Relaxed structures from a DFT study of the Si vacancy at the Si core of the Lomer edge dislocation in SiC (F-43m)

They can include metastable forms and reference structures, such as a clean host or a free molecule. Learned potentials proposed many of the starting structures, and made any amorphous part.

The defect in the dipole's cell (C280Si279, net moment 2 μB), relaxed in r2SCAN:
559
Lattice="15.3561 -15.482 -1.5404 15.3562 15.482 1.5401 0 0 12.3218" pbc="T T T"
Si 15.316 -13.822 0
C 13.917 -12.654 0
C 16.97 -12.727 0
Si 15.749 -9.401 -0.001
Si 18.83 -9.447 -0.002
Si 12.738 -9.323 0
Si 9.728 -9.21 0
C 20.432 -8.353 0
C 14.276 -8.267 0
C 17.315 -8.307 -0.001
C 8.187 -8.197 0
C 11.27 -8.21 0
Si 6.649 -5.156 -0.003
Si 9.718 -5.163 -0.002
Si 12.731 -5.074 -0.001
Si 15.731 -4.993 0.001
Si 18.82 -4.95 0
Si 21.966 -4.879 0
Si 25.123 -4.878 0
C 8.189 -4.17 -0.009
C 5.178 -4.059 -0.001
C 11.188 -4.056 -0.001
C 14.161 -3.909 0.002
C 17.211 -3.861 0
C 20.337 -3.79 0
C 26.75 -3.79 0
C 23.543 -3.691 0
Si 7.032 -1.028 -0.001
Si 9.321 -1.02 0.018
Si 4.182 -0.682 -0.002
Si 12.187 -0.669 0.006
Si 1.131 -0.584 -0.001
Si 15.244 -0.581 0.002
Si 18.352 -0.515 0
Si 28.737 -0.516 0
Si 21.549 -0.365 0
Si 25.539 -0.365 0
C 15.068 -14.907 1.54
Si 14.075 -11.567 1.54
Si 17.124 -11.635 1.54
C 18.76 -10.56 1.54
C 15.665 -10.491 1.54
C 12.678 -10.377 1.541
Si 8.186 -7.184 1.54
Si 11.27 -7.189 1.54
Si 14.286 -7.198 1.54
Si 17.326 -7.197 1.54
Si 20.435 -7.204 1.54
Si 23.544 -7.205 1.54
C 6.643 -6.174 1.539
C 9.733 -6.176 1.54
C 12.775 -6.118 1.54
C 15.787 -6.085 1.541
C 18.866 -6.076 1.54
C 21.988 -6.034 1.54
Si 8.182 -3.171 1.537
Si 5.253 -3.015 1.538
Si 11.12 -3.014 1.543
Si 14.037 -2.821 1.541
Si 17.094 -2.759 1.541
Si 20.255 -2.666 1.54
Si 26.834 -2.666 1.54
Si 23.545 -2.536 1.54
C 6.772 -2.043 1.548
C 9.602 -2.046 1.54
C 3.931 -1.76 1.541
C 12.441 -1.757 1.54
C 15.46 -1.67 1.54
C 18.556 -1.612 1.54
C 28.53 -1.612 1.54
C 21.769 -1.48 1.54
C 25.317 -1.48 1.54
Si 6.229 1.436 1.543
Si 10.135 1.443 1.545
Si 3.049 1.594 1.539
Si 13.323 1.601 1.542
Si 16.415 1.662 1.541
Si 19.437 1.757 1.54
Si 27.65 1.756 1.54
Si 22.254 2.084 1.54
Si 24.833 2.083 1.54
C 8.192 2.414 1.542
C 4.78 2.658 1.542
C 11.593 2.659 1.541
C 14.76 2.757 1.54
C 17.813 2.829 1.54
C 20.7 3.046 1.54
C 26.387 3.046 1.54
C 23.543 3.32 1.54
Si 6.623 5.946 1.54
Si 9.754 5.951 1.541
Si 12.903 6.042 1.54
Si 15.983 6.085 1.54
Si 18.993 6.162 1.54
Si 22.001 6.273 1.54
C 8.188 7.114 1.541
C 11.3 7.133 1.54
C 14.417 7.178 1.54
C 17.454 7.216 1.54
C 20.461 7.274 1.54
Si 18.997 10.411 1.539
Si 12.914 10.536 1.54
Si 16.002 10.494 1.54
C 14.519 11.622 1.54
C 17.568 11.575 1.54
Si 15.316 -13.823 3.081
C 13.917 -12.654 3.081
C 16.97 -12.727 3.081
Si 15.748 -9.4 3.081
Si 18.83 -9.447 3.082
Si 12.737 -9.322 3.081
Si 9.728 -9.209 3.081
C 20.432 -8.353 3.081
C 14.276 -8.266 3.081
C 17.315 -8.307 3.082
C 8.188 -8.196 3.081
C 11.27 -8.209 3.081
Si 6.649 -5.16 3.081
Si 9.722 -5.162 3.081
Si 12.732 -5.072 3.081
Si 15.73 -4.991 3.081
Si 18.82 -4.949 3.081
Si 21.966 -4.879 3.08
Si 25.123 -4.878 3.08
C 8.188 -4.174 3.081
C 5.179 -4.059 3.081
C 11.195 -4.059 3.081
C 14.161 -3.907 3.081
C 17.212 -3.861 3.081
C 20.337 -3.79 3.08
C 26.75 -3.79 3.08
C 23.544 -3.692 3.08
Si 7.034 -1.036 3.081
Si 9.332 -1.036 3.081
Si 4.177 -0.679 3.081
Si 12.193 -0.674 3.081
Si 1.127 -0.584 3.081
Si 15.247 -0.582 3.081
Si 18.353 -0.516 3.081
Si 28.735 -0.516 3.08
Si 21.549 -0.365 3.08
Si 25.539 -0.365 3.08
C 5.896 0.38 3.081
C 10.476 0.379 3.081
C 2.8 0.514 3.081
C 13.573 0.516 3.08
C 16.661 0.576 3.081
C 19.759 0.672 3.081
C 27.328 0.671 3.08
C 22.724 1.067 3.08
C 24.362 1.067 3.081
Si 8.189 3.582 3.081
Si 4.907 3.762 3.081
Si 11.467 3.767 3.081
Si 14.607 3.852 3.081
Si 17.657 3.918 3.081
Si 20.608 4.099 3.081
Si 26.479 4.097 3.081
Si 23.543 4.286 3.081
C 6.598 4.785 3.081
C 9.78 4.789 3.081
C 12.971 4.923 3.081
C 16.066 4.992 3.081
C 19.054 5.107 3.081
C 22.013 5.268 3.081
C 25.074 5.267 3.081
Si 11.298 8.282 3.081
Si 14.407 8.29 3.081
Si 17.445 8.286 3.081
Si 20.46 8.297 3.08
C 9.743 9.449 3.08
C 12.866 9.409 3.08
C 15.944 9.399 3.08
C 18.954 9.363 3.081
Si 14.639 12.724 3.08
Si 17.693 12.66 3.08
C 16.269 13.811 3.08
C 15.07 -14.908 4.621
Si 14.076 -11.568 4.621
Si 17.128 -11.638 4.623
C 18.766 -10.567 4.623
C 15.668 -10.493 4.622
C 12.679 -10.377 4.621
Si 8.186 -7.184 4.621
Si 11.27 -7.189 4.621
Si 14.286 -7.198 4.622
Si 17.326 -7.196 4.621
Si 20.436 -7.205 4.621
Si 23.544 -7.205 4.621
C 6.643 -6.174 4.623
C 9.733 -6.176 4.622
C 12.775 -6.118 4.622
C 15.787 -6.084 4.621
C 18.866 -6.076 4.621
C 21.988 -6.034 4.621
Si 8.182 -3.171 4.625
Si 5.253 -3.015 4.623
Si 11.12 -3.014 4.619
Si 14.037 -2.821 4.62
Si 17.094 -2.759 4.621
Si 20.255 -2.666 4.621
Si 26.834 -2.666 4.621
Si 23.545 -2.536 4.621
C 6.771 -2.043 4.614
C 9.602 -2.046 4.622
C 3.931 -1.76 4.621
C 12.441 -1.757 4.622
C 15.46 -1.67 4.621
C 18.556 -1.612 4.621
C 28.53 -1.612 4.621
C 21.769 -1.48 4.621
C 25.317 -1.48 4.621
Si 6.229 1.436 4.618
Si 10.135 1.443 4.617
Si 3.049 1.595 4.622
Si 13.323 1.601 4.619
Si 16.415 1.662 4.62
Si 19.437 1.757 4.621
Si 27.65 1.756 4.621
Si 22.254 2.084 4.621
Si 24.833 2.083 4.621
C 8.192 2.414 4.619
C 4.78 2.658 4.619
C 11.593 2.659 4.62
C 14.76 2.757 4.621
C 17.813 2.829 4.621
C 20.7 3.046 4.621
C 26.387 3.046 4.621
C 23.543 3.32 4.621
Si 6.623 5.947 4.621
Si 9.754 5.951 4.62
Si 12.903 6.042 4.621
Si 15.983 6.085 4.621
Si 18.994 6.163 4.621
Si 22.002 6.274 4.621
C 8.188 7.114 4.621
C 11.3 7.133 4.621
C 14.418 7.178 4.621
C 17.454 7.216 4.621
C 20.462 7.275 4.621
Si 18.998 10.411 4.621
Si 12.913 10.535 4.621
Si 16.002 10.493 4.621
C 14.518 11.622 4.621
C 17.568 11.575 4.621
Si 9.321 -1.02 6.144
C 5.895 0.383 6.148
Si 15.322 -13.823 6.162
C 13.921 -12.656 6.161
C 16.979 -12.733 6.162
Si 15.75 -9.401 6.162
Si 18.832 -9.449 6.162
Si 12.738 -9.323 6.161
Si 9.728 -9.21 6.161
C 20.434 -8.354 6.161
C 14.277 -8.267 6.161
C 17.316 -8.308 6.161
C 8.187 -8.197 6.161
C 11.271 -8.21 6.161
Si 6.649 -5.156 6.164
Si 9.718 -5.163 6.163
Si 12.731 -5.073 6.162
Si 15.731 -4.992 6.16
Si 18.82 -4.95 6.161
Si 21.966 -4.879 6.161
Si 25.123 -4.878 6.161
C 8.189 -4.17 6.171
C 5.178 -4.059 6.162
C 11.188 -4.056 6.162
C 14.161 -3.909 6.159
C 17.212 -3.861 6.161
C 20.337 -3.79 6.161
C 26.75 -3.79 6.161
C 23.544 -3.692 6.161
Si 7.031 -1.028 6.162
Si 4.181 -0.682 6.164
Si 12.187 -0.669 6.155
Si 1.131 -0.584 6.162
Si 15.244 -0.581 6.159
Si 18.352 -0.515 6.161
Si 28.737 -0.516 6.161
Si 21.549 -0.365 6.161
Si 25.539 -0.365 6.161
C 10.471 0.385 6.161
C 2.803 0.512 6.161
C 13.569 0.516 6.161
C 16.659 0.576 6.161
C 19.758 0.672 6.161
C 27.328 0.671 6.161
C 22.724 1.067 6.161
C 24.362 1.067 6.161
Si 8.188 3.585 6.157
Si 4.916 3.751 6.165
Si 11.463 3.765 6.16
Si 14.604 3.851 6.161
Si 17.656 3.918 6.161
Si 20.608 4.098 6.161
Si 26.479 4.097 6.161
Si 23.543 4.285 6.161
C 6.599 4.784 6.16
C 9.779 4.79 6.159
C 12.969 4.922 6.162
C 16.064 4.991 6.162
C 19.053 5.106 6.161
C 22.013 5.267 6.161
C 25.074 5.267 6.161
Si 11.298 8.282 6.161
Si 14.407 8.29 6.161
Si 17.445 8.286 6.161
Si 20.46 8.297 6.162
C 9.743 9.449 6.161
C 12.866 9.409 6.161
C 15.944 9.399 6.161
C 18.954 9.363 6.161
Si 14.639 12.724 6.161
Si 17.693 12.66 6.162
C 16.269 13.811 6.161
C 6.768 -2.066 7.629
C 15.082 -14.909 7.701
Si 14.078 -11.568 7.701
Si 17.131 -11.639 7.701
C 18.769 -10.569 7.701
C 15.669 -10.494 7.701
C 12.68 -10.378 7.701
Si 8.184 -7.185 7.701
Si 11.27 -7.191 7.701
Si 14.286 -7.199 7.701
Si 17.326 -7.197 7.701
Si 20.436 -7.205 7.701
Si 23.544 -7.205 7.701
C 6.641 -6.177 7.702
C 9.734 -6.18 7.702
C 12.775 -6.119 7.701
C 15.786 -6.084 7.701
C 18.866 -6.076 7.701
C 21.988 -6.034 7.701
Si 8.159 -3.157 7.726
Si 5.254 -3.002 7.712
Si 11.118 -3.026 7.7
Si 14.041 -2.83 7.698
Si 17.094 -2.76 7.701
Si 20.254 -2.667 7.701
Si 26.835 -2.665 7.701
Si 23.545 -2.537 7.701
C 9.583 -2.033 7.7
C 3.929 -1.76 7.702
C 12.435 -1.765 7.695
C 15.455 -1.671 7.701
C 18.554 -1.612 7.701
C 28.532 -1.612 7.701
C 21.768 -1.48 7.701
C 25.318 -1.48 7.701
Si 6.265 1.385 7.71
Si 10.087 1.467 7.679
Si 3.065 1.587 7.707
Si 13.307 1.604 7.696
Si 16.409 1.663 7.7
Si 19.435 1.757 7.701
Si 27.653 1.756 7.701
Si 22.254 2.084 7.701
Si 24.833 2.083 7.701
C 8.205 2.415 7.692
C 4.801 2.638 7.704
C 11.577 2.653 7.703
C 14.751 2.755 7.702
C 17.81 2.828 7.701
C 20.699 3.046 7.701
C 26.388 3.045 7.701
C 23.543 3.32 7.701
Si 6.625 5.944 7.702
Si 9.754 5.951 7.701
Si 12.902 6.041 7.702
Si 15.983 6.085 7.702
Si 18.993 6.162 7.701
Si 22.001 6.273 7.701
C 8.188 7.113 7.701
C 11.3 7.132 7.701
C 14.417 7.177 7.702
C 17.454 7.216 7.702
C 20.461 7.274 7.701
Si 18.997 10.411 7.702
Si 12.914 10.536 7.701
Si 16.002 10.494 7.702
C 14.518 11.622 7.702
C 17.568 11.575 7.702
Si 15.322 -13.823 9.241
C 13.921 -12.656 9.241
C 16.98 -12.733 9.24
Si 15.75 -9.401 9.241
Si 18.832 -9.449 9.24
Si 12.738 -9.324 9.241
Si 9.728 -9.211 9.241
C 20.434 -8.355 9.241
C 14.277 -8.267 9.241
C 17.316 -8.308 9.241
C 8.187 -8.198 9.241
C 11.271 -8.211 9.241
Si 6.644 -5.16 9.242
Si 9.717 -5.168 9.241
Si 12.731 -5.076 9.241
Si 15.73 -4.993 9.241
Si 18.82 -4.95 9.241
Si 21.966 -4.879 9.241
Si 25.123 -4.878 9.241
C 8.187 -4.179 9.242
C 5.177 -4.058 9.242
C 11.188 -4.058 9.241
C 14.158 -3.908 9.241
C 17.211 -3.861 9.241
C 20.337 -3.79 9.241
C 26.75 -3.79 9.241
C 23.544 -3.692 9.241
Si 9.432 -1.117 9.242
Si 4.261 -0.694 9.242
Si 12.215 -0.718 9.242
Si 1.149 -0.584 9.242
Si 15.243 -0.588 9.241
Si 18.35 -0.517 9.241
Si 28.742 -0.516 9.241
Si 21.548 -0.366 9.241
Si 25.54 -0.365 9.241
C 5.899 0.372 9.242
C 10.329 0.418 9.242
C 2.84 0.498 9.242
C 13.54 0.522 9.242
C 16.65 0.577 9.241
C 19.754 0.672 9.241
C 27.332 0.671 9.241
C 22.724 1.066 9.241
C 24.363 1.067 9.241
Si 8.193 3.581 9.242
Si 4.919 3.744 9.242
Si 11.46 3.765 9.242
Si 14.602 3.851 9.242
Si 17.654 3.917 9.241
Si 20.607 4.098 9.241
Si 26.48 4.097 9.241
Si 23.543 4.285 9.241
C 6.603 4.78 9.242
C 9.779 4.79 9.242
C 12.967 4.921 9.242
C 16.063 4.99 9.241
C 19.052 5.106 9.241
C 22.013 5.267 9.241
C 25.075 5.266 9.241
Si 11.298 8.282 9.241
Si 14.407 8.29 9.241
Si 17.444 8.286 9.242
Si 20.458 8.296 9.242
C 9.743 9.449 9.241
C 12.865 9.409 9.241
C 15.944 9.399 9.242
C 18.953 9.363 9.242
Si 14.641 12.725 9.242
Si 17.697 12.663 9.243
C 16.271 13.811 9.242
C 15.07 -14.908 10.782
Si 14.076 -11.568 10.781
Si 17.128 -11.638 10.779
C 18.766 -10.567 10.779
C 15.668 -10.493 10.781
C 12.679 -10.377 10.781
Si 8.184 -7.186 10.782
Si 11.27 -7.191 10.782
Si 14.286 -7.199 10.781
Si 17.326 -7.196 10.781
Si 20.436 -7.205 10.781
Si 23.544 -7.205 10.782
C 6.641 -6.177 10.781
C 9.733 -6.18 10.781
C 12.775 -6.119 10.781
C 15.786 -6.084 10.781
C 18.866 -6.076 10.781
C 21.988 -6.034 10.781
Si 8.159 -3.157 10.757
Si 5.254 -3.003 10.771
Si 11.119 -3.026 10.783
Si 14.041 -2.83 10.785
Si 17.094 -2.76 10.782
Si 20.254 -2.667 10.782
Si 26.835 -2.665 10.781
Si 23.545 -2.537 10.781
C 9.583 -2.033 10.783
C 3.929 -1.76 10.781
C 12.435 -1.765 10.788
C 15.456 -1.671 10.782
C 18.553 -1.612 10.782
C 28.532 -1.612 10.781
C 21.768 -1.48 10.782
C 25.318 -1.48 10.782
Si 6.265 1.385 10.773
Si 10.087 1.467 10.804
Si 3.065 1.587 10.776
Si 13.307 1.604 10.787
Si 16.409 1.663 10.783
Si 19.435 1.757 10.782
Si 27.653 1.756 10.781
Si 22.254 2.084 10.782
Si 24.833 2.083 10.782
C 8.205 2.415 10.791
C 4.801 2.638 10.779
C 11.577 2.653 10.781
C 14.751 2.755 10.781
C 17.809 2.828 10.781
C 20.699 3.046 10.781
C 26.388 3.045 10.781
C 23.543 3.32 10.782
Si 6.625 5.944 10.781
Si 9.754 5.951 10.782
Si 12.902 6.041 10.781
Si 15.982 6.085 10.781
Si 18.993 6.162 10.782
Si 22.001 6.273 10.782
C 8.188 7.113 10.782
C 11.3 7.132 10.782
C 14.417 7.177 10.781
C 17.454 7.216 10.782
C 20.46 7.273 10.782
Si 18.998 10.412 10.782
Si 12.914 10.536 10.782
Si 16.002 10.494 10.782
C 14.519 11.622 10.782
C 17.568 11.575 10.782
C 6.768 -2.066 10.854
C 5.895 0.383 12.336
C 10.472 0.385 12.322
C 2.803 0.512 12.322
C 13.569 0.516 12.322
C 16.659 0.576 12.322
C 19.758 0.672 12.322
C 27.328 0.671 12.322
C 22.724 1.067 12.322
C 24.362 1.067 12.322
Si 8.188 3.585 12.326
Si 4.916 3.751 12.318
Si 11.463 3.765 12.323
Si 14.604 3.851 12.322
Si 17.655 3.917 12.322
Si 20.608 4.098 12.322
Si 26.479 4.097 12.322
Si 23.543 4.285 12.322
C 6.6 4.784 12.323
C 9.779 4.79 12.324
C 12.968 4.921 12.321
C 16.064 4.991 12.321
C 19.053 5.106 12.322
C 22.013 5.267 12.322
C 25.074 5.267 12.322
Si 11.298 8.282 12.322
Si 14.407 8.29 12.322
Si 17.445 8.286 12.322
Si 20.458 8.295 12.322
C 9.743 9.449 12.322
C 12.866 9.409 12.322
C 15.944 9.399 12.322
C 18.953 9.363 12.321
Si 14.641 12.725 12.321
Si 17.697 12.663 12.32
C 16.271 13.811 12.322
